Relaxed structures: Immm RbO(001) on Fd-3m Ge(110)

1 cell of RbO(001) on 1 of Ge(110), with [100] along [1-10]; the film is strained by −3.4% and −4.9% in the plane and +3.4% along its normal. The learned potential PET-MAD placed the film on the substrate, for up to three pairs of terminations. DFT then relaxed up to 6 Å on each side of the interface, with the rest of the substrate held and the rest of the film rigid, and the same atoms of each slab alone.

The interface (22 Ge, 2 H, 12 O and 12 Rb atoms), relaxed in r2SCAN+rVV10:
48
Lattice="4.0008 0 0 0 5.658 0 0 0 60.48" pbc="T T F"
H 0.011 1.942 7.703
H 2.002 5.136 7.699
Ge 0.004 2.852 8.944
Ge 2.004 4.229 8.944
Ge 2.004 0.001 10.916
Ge 0.004 1.418 10.915
Ge 0.002 2.829 12.918
Ge 2.003 4.246 12.918
Ge 2 0 14.919
Ge 0 1.415 14.919
Ge 0 2.829 16.919
Ge 2 4.244 16.919
Ge 2 0 18.919
Ge 0 1.415 18.919
Ge 0 2.829 20.92
Ge 2 4.244 20.92
Ge 2 0 22.92
Ge 0 1.415 22.92
Ge 1.999 4.224 24.902
Ge 4 2.799 24.958
Ge 1.999 5.627 26.926
Ge 3.999 1.42 27.007
Ge 1.995 3.737 28.433
Ge 3.995 2.583 29.28
Rb 1.975 0.247 31.455
O 3.975 0.94 33.242
O 3.975 5.152 33.231
Rb 3.974 3.05 34.869
Rb 1.974 0.221 34.962
O 1.974 2.314 36.746
O 1.974 3.796 36.743
Rb 3.974 3.058 38.49
Rb 1.973 0.229 38.589
O 3.975 0.978 40.355
O 3.971 5.138 40.355
Rb 1.974 0.229 42.12
Rb 3.973 3.058 42.219
O 1.971 2.309 43.985
O 1.975 3.807 43.985
Rb 1.973 0.229 45.85
Rb 3.974 3.058 45.751
O 3.972 0.976 47.599
O 3.97 5.135 47.597
Rb 1.972 0.229 49.42
Rb 3.971 3.058 49.409
O 1.967 2.306 51.177
O 1.968 3.814 51.169
Rb 3.966 3.069 52.787

The strained slab of Immm RbO(001) alone (12 O and 12 Rb atoms), relaxed in r2SCAN+rVV10:
24
Lattice="4.0008 0 0 0 5.658 0 0 0 34.56" pbc="T T F"
Rb 1.966 0.26 6.692
O 3.967 1.003 8.266
O 3.967 5.16 8.26
Rb 3.974 3.081 10.005
Rb 1.968 0.251 10.065
O 1.975 2.334 11.844
O 1.975 3.827 11.843
Rb 3.977 3.081 13.599
Rb 1.976 0.252 13.698
O 3.978 1.001 15.464
O 3.974 5.161 15.464
Rb 1.976 0.252 17.23
Rb 3.976 3.081 17.328
O 1.974 2.332 19.094
O 1.978 3.83 19.094
Rb 3.977 3.081 20.86
Rb 1.976 0.252 20.959
O 3.974 0.999 22.709
O 3.972 5.157 22.707
Rb 1.975 0.252 24.53
Rb 3.974 3.08 24.518
O 1.97 2.329 26.286
O 1.971 3.837 26.278
Rb 3.969 3.092 27.896
